Relaxed surfaces of La2TeSiO4 (Pbcm)

Miller indices refer to the conventional cell with roughly a = 6.4 Å, b = 7.4 Å, c = 11.4 Å. A slab's termination, or an adsorbate's site, needn't be the most stable one. Unless it was free, the lattice is the bulk crystal's, which may come from another functional.

A (100) slab (16 La, 32 O, 8 Si and 8 Te atoms), relaxed in r2SCAN+rVV10:
64
Lattice="7.3359 0 0 0 11.3373 0 0 0 29.7576" pbc="T T F"
Te 2.825 2.834 8.649
Te 0.843 8.503 8.649
La 1.834 0 9.382
La 1.834 5.669 9.382
O 6.799 0.55 9.91
O 6.799 5.118 9.91
O 4.205 6.219 9.91
O 4.205 10.787 9.91
Si 5.502 0 10.727
Si 5.502 5.669 10.727
La 7.053 2.834 10.943
La 3.951 8.503 10.943
O 1.632 1.263 11.509
O 1.632 4.405 11.509
O 2.036 6.932 11.509
O 2.036 10.074 11.509
O 5.211 1.283 11.765
O 5.211 4.385 11.765
O 5.793 6.952 11.765
O 5.793 10.054 11.765
La 3.336 2.834 12.348
La 0.331 8.503 12.348
Si 1.834 0 12.537
Si 1.834 5.669 12.537
O 3.076 0.433 13.485
O 3.076 5.236 13.485
O 0.592 6.101 13.485
O 0.592 10.905 13.485
La 5.502 0 14.05
La 5.502 5.669 14.05
Te 0.387 2.834 14.207
Te 3.281 8.503 14.207
Te 4.055 2.834 15.551
Te 6.949 8.503 15.551
La 1.834 0 15.708
La 1.834 5.669 15.708
O 6.744 0.433 16.273
O 6.744 5.236 16.273
O 4.26 6.101 16.273
O 4.26 10.905 16.273
Si 5.502 0 17.221
Si 5.502 5.669 17.221
La 7.004 2.834 17.41
La 3.999 8.503 17.41
O 1.543 1.283 17.993
O 1.543 4.385 17.993
O 2.125 6.952 17.993
O 2.125 10.054 17.993
O 5.3 1.263 18.248
O 5.3 4.405 18.248
O 5.704 6.932 18.248
O 5.704 10.074 18.248
La 3.385 2.834 18.814
La 0.283 8.503 18.814
Si 1.834 0 19.031
Si 1.834 5.669 19.031
O 3.131 0.55 19.848
O 3.131 5.118 19.848
O 0.537 6.219 19.848
O 0.537 10.787 19.848
La 5.502 0 20.375
La 5.502 5.669 20.375
Te 6.493 2.834 21.108
Te 4.511 8.503 21.108

A (010) slab (16 La, 32 O, 8 Si and 8 Te atoms), relaxed in r2SCAN+rVV10:
64
Lattice="6.4183 0 0 0 11.3373 0 0 0 31.291" pbc="T T F"
Te 4.293 2.834 7.912
La 1.061 2.834 8.743
O 1.803 0.505 9.037
O 1.803 5.164 9.037
O 6.111 6.796 10.001
O 6.111 10.21 10.001
Si 0.778 0.069 10.221
La 3.994 0.2 10.179
La 3.994 5.469 10.179
Si 0.778 5.599 10.221
O 6.243 1.391 10.445
O 6.243 4.277 10.445
O 1.758 6.094 11.431
O 1.758 10.912 11.431
La 0.498 8.503 11.544
Te 2.62 2.834 11.651
Te 3.734 8.503 12.184
La 5.764 2.834 12.352
O 4.698 0.426 12.582
O 4.698 5.243 12.582
O 0.23 6.994 13.598
O 0.23 10.012 13.598
La 2.474 5.747 13.805
Si 5.673 5.686 13.807
La 2.474 11.259 13.805
Si 5.673 11.32 13.807
O 0.299 1.238 14.017
O 0.299 4.431 14.017
O 4.685 6.115 15.031
O 4.685 10.891 15.031
Te 3.893 2.834 15.264
La 5.669 8.503 15.311
La 0.749 2.834 15.98
Te 2.525 8.503 16.027
O 1.733 0.446 16.26
O 1.733 5.222 16.26
O 6.119 6.907 17.274
O 6.119 10.099 17.274
Si 0.745 0.017 17.484
La 3.944 0.079 17.486
La 3.944 5.59 17.486
Si 0.745 5.651 17.484
O 6.188 1.325 17.693
O 6.188 4.343 17.693
O 1.72 6.095 18.71
O 1.72 10.911 18.71
La 0.654 8.503 18.939
Te 2.684 2.834 19.107
Te 3.799 8.503 19.641
La 5.921 2.834 19.747
O 4.66 0.426 19.86
O 4.66 5.243 19.86
O 0.176 7.06 20.846
O 0.176 9.946 20.846
Si 5.64 5.738 21.07
La 2.424 5.868 21.112
La 2.424 11.138 21.112
Si 5.64 11.268 21.07
O 0.307 1.127 21.29
O 0.307 4.542 21.29
O 4.615 6.173 22.254
O 4.615 10.833 22.254
La 5.357 8.503 22.548
Te 2.125 8.503 23.379

A (011) slab (16 La, 32 O, 8 Si and 8 Te atoms), relaxed in r2SCAN+rVV10:
64
Lattice="6.4183 0 0 0 13.5037 0 0 0 27.4062" pbc="T T F"
O 4.514 6.728 7.952
O 5.832 1.029 8.344
O 1.511 12.646 8.373
O 0.458 8.058 8.606
Te 3.911 10.199 8.552
La 0.242 3.201 8.946
Si 5.705 6.988 8.985
Te 3.419 3.656 9.083
Si 0.481 0.1 9.166
La 2.605 6.957 9.183
La 3.682 13.486 9.18
La 0.726 10.404 9.299
O 0.178 5.625 9.435
O 1.425 1.181 9.965
O 5.937 12.594 10.034
O 4.862 7.299 10.407
O 1.793 8.679 10.943
O 0.134 3.223 11.298
O 4.61 1.225 11.363
O 6.17 10.125 11.61
Te 2.499 12.111 11.848
La 5.73 5.51 11.857
La 2.414 2.234 12.139
La 3.981 9.01 12.113
Si 5.586 2.221 12.201
Si 0.778 8.98 12.185
La 5.659 12.504 12.433
Te 2.576 5.808 12.476
O 6.185 7.798 12.734
O 0.222 1.273 13.025
O 4.629 3.263 12.995
O 1.733 9.301 13.466
O 4.685 10.626 13.941
O 1.789 3.16 14.411
O 6.196 5.15 14.382
O 0.233 12.128 14.673
Te 3.843 0.614 14.931
La 0.76 7.422 14.974
Si 0.832 4.202 15.205
Si 5.64 10.946 15.222
La 4.005 4.188 15.267
La 2.438 10.916 15.294
La 0.688 0.913 15.55
Te 3.92 7.815 15.558
O 0.249 9.802 15.796
O 1.808 5.198 16.043
O 6.284 3.199 16.108
O 4.625 11.248 16.463
O 1.556 12.627 16.999
O 4.994 5.242 17.441
O 0.481 7.333 17.373
O 6.24 0.798 17.971
La 5.692 9.522 18.107
Si 5.937 6.322 18.241
La 2.736 6.44 18.226
La 3.813 12.97 18.224
Te 2.999 2.767 18.323
Si 0.713 12.938 18.421
La 6.176 3.222 18.46
O 5.96 11.868 18.8
Te 2.507 9.727 18.854
O 4.908 7.28 19.033
O 0.586 5.393 19.063
O 1.905 13.199 19.454

A (001) slab (8 La, 16 O, 4 Si and 4 Te atoms), relaxed in r2SCAN+rVV10:
32
Lattice="6.4183 0 0 0 7.3359 0 0 0 26.9773" pbc="T T F"
Te 2.81 0.089 7.613
La 5.988 7.255 8.128
O 0.225 5.421 9.34
O 6.076 1.771 9.404
O 1.849 3.111 10.336
O 4.725 6.785 10.276
La 2.401 5.481 10.494
Si 0.734 1.972 10.616
Si 5.617 5.454 10.617
La 3.9 1.794 10.757
O 4.562 4.231 10.767
O 1.592 0.608 10.98
O 0.211 5.534 11.919
O 6.164 2.137 11.951
La 0.667 0.29 13.368
Te 3.771 6.742 13.378
Te 2.647 3.074 13.599
La 5.752 3.958 13.609
O 0.254 5.805 15.027
O 6.207 1.866 15.058
O 4.827 4.276 15.998
O 1.856 0.563 16.21
La 2.518 5.462 16.22
Si 0.802 1.786 16.36
Si 5.684 5.64 16.361
La 4.017 1.813 16.483
O 4.57 6.779 16.641
O 1.693 3.117 16.701
O 6.194 1.753 17.637
O 0.342 5.439 17.573
La 0.431 3.587 18.85
Te 3.609 3.757 19.364

A (010) slab (24 La, 48 O, 12 Si and 12 Te atoms), relaxed in r2SCAN+rVV10 with the first 40 atoms held:
96
Lattice="6.4183 0 0 0 11.3373 0 0 0 38.627" pbc="T T F"
O 4.719 6.074 15.055
O 4.719 10.932 15.055
Te 3.85 2.834 15.156
La 5.706 8.503 15.34
La 0.712 2.834 15.951
Te 2.569 8.503 16.135
O 1.699 0.405 16.236
O 1.699 5.263 16.236
O 6.123 6.955 17.316
O 6.123 10.051 17.316
Si 0.723 0 17.48
La 3.921 0 17.48
Si 0.723 5.669 17.48
La 3.921 5.669 17.48
O 6.123 1.286 17.643
O 6.123 4.383 17.643
O 1.699 6.074 18.723
O 1.699 10.932 18.723
Te 2.569 2.834 18.824
La 0.712 8.503 19.008
La 5.706 2.834 19.619
Te 3.85 8.503 19.803
O 4.719 0.405 19.904
O 4.719 5.263 19.904
O 0.295 6.955 20.984
O 0.295 10.051 20.984
La 2.497 0 21.147
Si 5.695 0 21.147
La 2.497 5.669 21.147
Si 5.695 5.669 21.147
O 0.295 1.286 21.311
O 0.295 4.383 21.311
O 4.719 6.074 22.391
O 4.719 10.932 22.391
Te 3.85 2.834 22.492
La 5.706 8.503 22.676
La 0.712 2.834 23.287
Te 2.569 8.503 23.471
O 1.699 0.405 23.572
O 1.699 5.263 23.572
Te 4.301 2.834 7.898
La 1.072 2.834 8.727
O 1.811 0.493 9.025
O 1.811 5.175 9.025
O 6.118 6.806 10.001
O 6.118 10.2 10.001
Si 0.786 0.061 10.21
La 4.002 0.194 10.169
La 4.002 5.474 10.169
Si 0.786 5.608 10.21
O 6.25 1.384 10.427
O 6.25 4.284 10.427
O 1.767 6.1 11.421
O 1.767 10.906 11.421
Te 2.629 2.834 11.61
La 0.507 8.503 11.559
La 5.771 2.834 12.327
Te 3.742 8.503 12.25
O 4.714 0.407 12.574
O 4.714 5.261 12.574
O 0.252 6.991 13.619
O 0.252 10.015 13.619
La 2.489 5.719 13.797
Si 5.691 5.681 13.807
La 2.489 11.286 13.797
Si 5.691 11.325 13.807
O 0.314 1.25 13.987
O 0.314 4.419 13.987
O 6.104 6.918 24.64
O 6.104 10.087 24.64
Si 0.728 0.012 24.82
La 3.929 0.051 24.83
La 3.929 5.618 24.83
Si 0.728 5.656 24.82
O 6.166 1.323 25.008
O 6.166 4.346 25.008
O 1.704 6.076 26.053
O 1.704 10.93 26.053
La 0.648 8.503 26.3
Te 2.677 2.834 26.377
Te 3.789 8.503 27.017
La 5.911 2.834 27.068
O 4.651 0.432 27.206
O 4.651 5.237 27.206
O 0.168 7.053 28.2
O 0.168 9.953 28.2
Si 5.633 5.729 28.417
Si 5.633 11.277 28.417
La 2.416 5.863 28.458
La 2.416 11.143 28.458
O 0.301 1.137 28.626
O 0.301 4.531 28.626
O 4.608 6.162 29.602
O 4.608 10.844 29.602
La 5.346 8.503 29.9
Te 2.117 8.503 30.729
